Relaxed crystal structures

BiAl2Se5 (R-3m), relaxed in r2SCAN+rVV10:
{"group": "R-3m", "cell": {"a": 3.86, "c": 49.324}, "sites": [["Bi", "3a", 0, 0, 0], ["Al", "6c", 0, 0, 0.4542], ["Se", "3b", 0, 0, 0.5], ["Se", "6c", 0, 0, 0.0999], ["Se", "6c", 0, 0, 0.2975]]}

BiAl2Se5 (P21/c), relaxed in r2SCAN+rVV10:
{"group": "P2_1/c", "cell": {"a": 6.346, "b": 10.646, "c": 13.477, "beta": 91.29}, "sites": [["Bi", "4e", 1.0865, 0.1953, 0.3251], ["Al", "4e", 0.5563, 0.2681, 0.0861], ["Al", "4e", 0.6188, 0.4185, 0.3479], ["Se", "4e", 0.349, 0.4397, 0.0215], ["Se", "4e", 0.8067, 0.3176, 0.4785], ["Se", "4e", 0.8078, 0.3509, 0.2048], ["Se", "4e", 0.2788, 0.1365, 0.1397], ["Se", "4e", 0.2528, 0.4231, 0.3439]]}

BiAl2Se5 (C2/m), relaxed in r2SCAN+rVV10:
{"group": "C2/m", "cell": {"a": 35.512, "b": 3.94, "c": 6.265, "beta": 99.54}, "sites": [["Bi", "4i", 0.7661, 0, 0.2593], ["Al", "4i", 0.9217, 0, 0.9034], ["Al", "4i", 0.3831, 0, 0.374], ["Se", "4i", 0.9832, 0, 0.8177], ["Se", "4i", 0.9208, 0, 0.2974], ["Se", "4i", 0.3832, 0, 0.7619], ["Se", "4i", 0.3222, 0, 0.1705], ["Se", "4i", 0.7919, 0, 0.6804]]}

BiAl2Se5 (P1), relaxed in r2SCAN+rVV10:
{"group": "P1", "cell": {"a": 6.919, "b": 7.275, "c": 29.826, "alpha": 86.16, "beta": 87.22, "gamma": 61.74}, "sites": [["Al", "1a", 0.543, 0.913, 0.0914], ["Al", "1a", 0.628, 0.3804, 0.1107], ["Al", "1a", 0.0628, 0.8313, 0.1453], ["Al", "1a", 0.1658, 0.2788, 0.1835], ["Se", "1a", 0.789, 0.3542, 0.0391], ["Se", "1a", 0.9195, 0.7912, 0.0806], ["Se", "1a", 0.3452, 0.2722, 0.1127], ["Se", "1a", 0.455, 0.7078, 0.1486], ["Se", "1a", 0.8834, 0.1791, 0.1731], ["Se", "1a", -0.0277, 0.636, 0.2069], ["Se", "1a", 0.3817, 0.9406, 0.0219], ["Se", "1a", 0.4185, 0.6002, 0.0248], ["Al", "1a", 0.1503, 0.6154, 0.2754], ["Al", "1a", 0.2236, 0.0869, 0.3029], ["Al", "1a", 0.6519, 0.5424, 0.3357], ["Al", "1a", 0.7542, -0.0103, 0.3686], ["Se", "1a", 0.4193, 0.0633, 0.2376], ["Se", "1a", 0.5257, 0.5015, 0.2693], ["Se", "1a", -0.0558, 0.9766, 0.2987], ["Se", "1a", 0.0426, 0.4305, 0.335], ["Se", "1a", 0.4711, 0.8885, 0.3648], ["Se", "1a", 0.5794, 0.3365, 0.3967], ["Al", "1a", 0.4136, 0.5598, 0.5458], ["Al", "1a", 0.366, 0.0652, 0.5197], ["Al", "1a", -0.0855, 0.6089, 0.4894], ["Al", "1a", 0.83, 0.1628, 0.459], ["Se", "1a", 0.2152, 0.0159, 0.5878], ["Se", "1a", 0.0536, 0.6072, 0.5578], ["Se", "1a", 0.6411, 0.1817, 0.5289], ["Se", "1a", 0.5262, 0.7315, 0.482], ["Se", "1a", 0.1104, 0.2672, 0.458], ["Se", "1a", 0.0019, 0.8155, 0.4304], ["Se", "1a", 0.5143, 0.6791, 0.6075], ["Se", "1a", 0.4732, 1.0125, 0.6935], ["Se", "1a", 0.8075, 0.3385, 0.6925], ["Se", "1a", 0.1326, 0.6759, 0.6928], ["Bi", "1a", 0.126, 0.9965, 0.7452], ["Bi", "1a", 0.4589, 0.3322, 0.7453], ["Bi", "1a", 0.7921, 0.6657, 0.7456], ["Se", "1a", 0.7739, 0.9822, 0.8098], ["Se", "1a", 0.1098, 0.3129, 0.8102], ["Se", "1a", 0.4411, 0.6514, 0.8107], ["Bi", "1a", 0.4232, 0.9684, 0.8767], ["Bi", "1a", 0.7561, 0.3038, 0.8759], ["Bi", "1a", 0.0923, 0.6345, 0.8751], ["Se", "1a", 0.0745, 0.9557, 0.9278], ["Se", "1a", 0.4112, 0.2921, 0.9284], ["Se", "1a", 0.7507, 0.6206, 0.9277]]}

BiAl2Se5 (C2/c), relaxed in r2SCAN+rVV10:
{"group": "C2/c", "cell": {"a": 14.151, "b": 6.099, "c": 21.377, "beta": 98.19}, "sites": [["Bi", "8f", 0.0272, 0.0128, 0.1191], ["Al", "8f", 0.7707, -0.0103, 0.1131], ["Al", "8f", 0.7881, 0.492, 0.1111], ["Se", "8f", 0.8825, 0.2302, 0.1766], ["Se", "8f", 0.667, 0.2525, 0.056], ["Se", "8f", 0.863, 0.7584, 0.0518], ["Se", "8f", 0.7055, 0.7255, 0.1765], ["Se", "8f", 0.0627, 0.7389, 0.2206]]}

BiAl2Se5 (P-1), relaxed in r2SCAN+rVV10:
{"group": "P-1", "cell": {"a": 7.571, "b": 6.513, "c": 10.029, "alpha": 105.55, "beta": 102.9, "gamma": 75.82}, "sites": [["Bi", "2i", 0.2076, 0.2805, 0.2612], ["Al", "2i", 0.3977, 0.3664, 0.8607], ["Al", "2i", 0.15, 0.1103, 0.6119], ["Se", "2i", 0.3111, 0.526, 0.0878], ["Se", "2i", 0.8324, 0.51, 0.3274], ["Se", "2i", 0.1555, 0.9273, 0.3712], ["Se", "2i", 0.5884, 1.0162, 0.2291], ["Se", "2i", 0.1202, 0.0815, 0.9955]]}

Al2Se3 (C2/m), no spin, relaxed in r2SCAN+rVV10:
{"group": "C2/m", "cell": {"a": 6.672, "b": 11.672, "c": 6.929, "beta": 101.11}, "sites": [["Al", "8j", 0.3387, 0.1532, 0.1406], ["Se", "8j", 0.7118, 0.1613, 0.22], ["Se", "4i", 0.2098, 0, 0.2904]]}

BiAl2Se5 (C2/m), relaxed in r2SCAN+rVV10:
{"group": "C2/m", "cell": {"a": 20.104, "b": 3.98, "c": 10.594, "beta": 91.99}, "sites": [["Bi", "4i", 0.2085, 0, 0.1972], ["Al", "4i", 0.4321, 0, 0.1419], ["Al", "4i", 0.8713, 0, 0.4367], ["Se", "4i", 1.0078, 0, 0.1143], ["Se", "4i", 0.4325, 0, 0.3664], ["Se", "4i", 0.8994, 0, 0.6529], ["Se", "4i", 0.7582, 0, 0.3654], ["Se", "4i", 0.336, 0, 0.0153]]}

BiAl2Se5 (P21/c), relaxed in r2SCAN+rVV10:
{"group": "P2_1/c", "cell": {"a": 7.156, "b": 19.334, "c": 7.534, "beta": 119.96}, "sites": [["Bi", "4e", 0.0418, 0.0874, 0.371], ["Al", "4e", 0.0011, 0.7492, 0.4165], ["Al", "4e", 0.1448, 0.5874, 0.7564], ["Se", "4e", 0.1884, 0.0378, 0.809], ["Se", "4e", 0.2225, 0.6475, 0.5248], ["Se", "4e", 0.2333, 0.2386, 0.446], ["Se", "4e", 0.269, 0.6589, 0.0533], ["Se", "4e", 0.3861, 0.0109, 0.3194]]}

Al2AsSe5 (P21/c), no spin, relaxed in r2SCAN+rVV10:
{"group": "P2_1/c", "cell": {"a": 7.111, "b": 18.693, "c": 7.388, "beta": 120.22}, "sites": [["As", "4e", 0.0245, 0.0845, 0.3522], ["Al", "4e", -0.0549, 0.7509, 0.3964], ["Al", "4e", 0.1271, 0.5824, 0.755], ["Se", "4e", 0.1955, 0.0244, 0.7947], ["Se", "4e", 0.181, 0.647, 0.5035], ["Se", "4e", 0.2876, 0.242, 0.4667], ["Se", "4e", 0.234, 0.6574, 0.0536], ["Se", "4e", 0.3786, 0.0143, 0.3198]]}

Al2AsSe5 (P21/c), no spin, relaxed in r2SCAN+rVV10:
{"group": "P2_1/c", "cell": {"a": 6.247, "b": 10.641, "c": 13.425, "beta": 90.88}, "sites": [["As", "4e", 1.1002, 0.2305, 0.29], ["Al", "4e", 0.5646, 0.2685, 0.0741], ["Al", "4e", 0.6327, 0.4175, 0.3399], ["Se", "4e", 0.3486, 0.4341, 0.0145], ["Se", "4e", 0.8169, 0.3289, 0.4742], ["Se", "4e", 0.8256, 0.3594, 0.1926], ["Se", "4e", 0.2793, 0.1413, 0.1391], ["Se", "4e", 0.2599, 0.4293, 0.3196]]}
